Relaxed crystal structures

EuAl2Te4 (I422), relaxed in r2SCAN:
{"group": "I422", "cell": {"a": 8.301, "c": 6.719}, "sites": [["Eu", "2a", 0, 0, 0], ["Al", "4c", 0, 0.5, 0], ["Te", "8j", 0.1727, 0.6727, 0.25]]}

CrTi2Te4 (C2/m), relaxed in r2SCAN:
{"group": "I2/m", "cell": {"a": 7.011, "b": 3.891, "c": 13.005, "beta": 92.4}, "sites": [["Cr", "2a", 0, 0, 0], ["Ti", "4i", 0.9574, 0, 0.2559], ["Te", "4i", 0.3405, 0, 0.3636], ["Te", "4i", 0.3391, 0, 0.8891]]}

CrRh2Te4 (C2/m), relaxed in r2SCAN:
{"group": "I2/m", "cell": {"a": 7.031, "b": 4.037, "c": 11.517, "beta": 90.61}, "sites": [["Cr", "2a", 0, 0, 0], ["Rh", "4i", 0.9897, 0, 0.2529], ["Te", "4i", 0.3323, 0, 0.3666], ["Te", "4i", 0.3354, 0, 0.8666]]}

ZnRh2Te4 (C2/m), no spin, relaxed in r2SCAN:
{"group": "I2/m", "cell": {"a": 7.194, "b": 4.133, "c": 11.017, "beta": 89.62}, "sites": [["Zn", "2a", 0, 0, 0], ["Rh", "4i", 0.9962, 0, 0.236], ["Te", "4i", 0.3126, 0, 0.3731], ["Te", "4i", 0.3485, 0, 0.8566]]}

Co2CrTe4 (C2/m), relaxed in r2SCAN:
{"group": "I2/m", "cell": {"a": 6.793, "b": 3.948, "c": 11.335, "beta": 90.27}, "sites": [["Cr", "2a", 0, 0, 0], ["Co", "4i", 0.9905, 0, 0.2501], ["Te", "4i", 0.3284, 0, 0.3658], ["Te", "4i", 0.3376, 0, 0.8646]]}

PtAl2Te4 (I4/m), relaxed in r2SCAN:
{"group": "I4/m", "cell": {"a": 7.831, "c": 6.939}, "sites": [["Pt", "2a", 0, 0, 0], ["Al", "4d", 0, 0.5, 0.25], ["Te", "8h", 0.1598, 0.2968, 0]]}

Al2CrTe4 (I4/m), relaxed in r2SCAN:
{"group": "I4/m", "cell": {"a": 8.073, "c": 6.874}, "sites": [["Cr", "2a", 0, 0, 0], ["Al", "4d", 0, 0.5, 0.25], ["Te", "8h", 0.1595, 0.3079, 0]]}

AuGa2Te4 (I4/m), relaxed in r2SCAN:
{"group": "I4/m", "cell": {"a": 7.873, "c": 6.905}, "sites": [["Au", "2a", 0, 0, 0], ["Ga", "4d", 0, 0.5, 0.25], ["Te", "8h", 0.173, 0.3102, 0]]}

PdGa2Te4 (I4/m), no spin, relaxed in r2SCAN:
{"group": "I4/m", "cell": {"a": 7.832, "c": 6.904}, "sites": [["Pd", "2a", 0, 0, 0], ["Ga", "4d", 0, 0.5, 0.25], ["Te", "8h", 0.161, 0.2977, 0]]}

PdIn2Te4 (I4/m), relaxed in r2SCAN:
{"group": "I4/m", "cell": {"a": 7.955, "c": 7.43}, "sites": [["Pd", "2a", 0, 0, 0], ["In", "4d", 0, 0.5, 0.25], ["Te", "8h", 0.1689, 0.2872, 0]]}

PtIn2Te4 (I4/m), relaxed in r2SCAN:
{"group": "I4/m", "cell": {"a": 7.934, "c": 7.448}, "sites": [["Pt", "2a", 0, 0, 0], ["In", "4d", 0, 0.5, 0.25], ["Te", "8h", 0.1691, 0.2851, 0]]}

NiIn2Te4 (I4/m), relaxed in r2SCAN:
{"group": "I4/m", "cell": {"a": 7.873, "c": 7.415}, "sites": [["Ni", "2a", 0, 0, 0], ["In", "4d", 0, 0.5, 0.25], ["Te", "8h", 0.1638, 0.2767, 0]]}

Ga2Te5 (I4/m), no spin, relaxed in r2SCAN:
{"group": "I4/m", "cell": {"a": 8.154, "c": 6.914}, "sites": [["Te", "2a", 0, 0, 0], ["Ga", "4d", 0, 0.5, 0.25], ["Te", "8h", 0.1767, 0.3282, 0]]}

CaIn2Te4 (I422), relaxed in r2SCAN:
{"group": "I422", "cell": {"a": 8.266, "c": 7.1}, "sites": [["Ca", "2a", 0, 0, 0], ["In", "4c", 0, 0.5, 0], ["Te", "8j", 0.187, 0.687, 0.25]]}
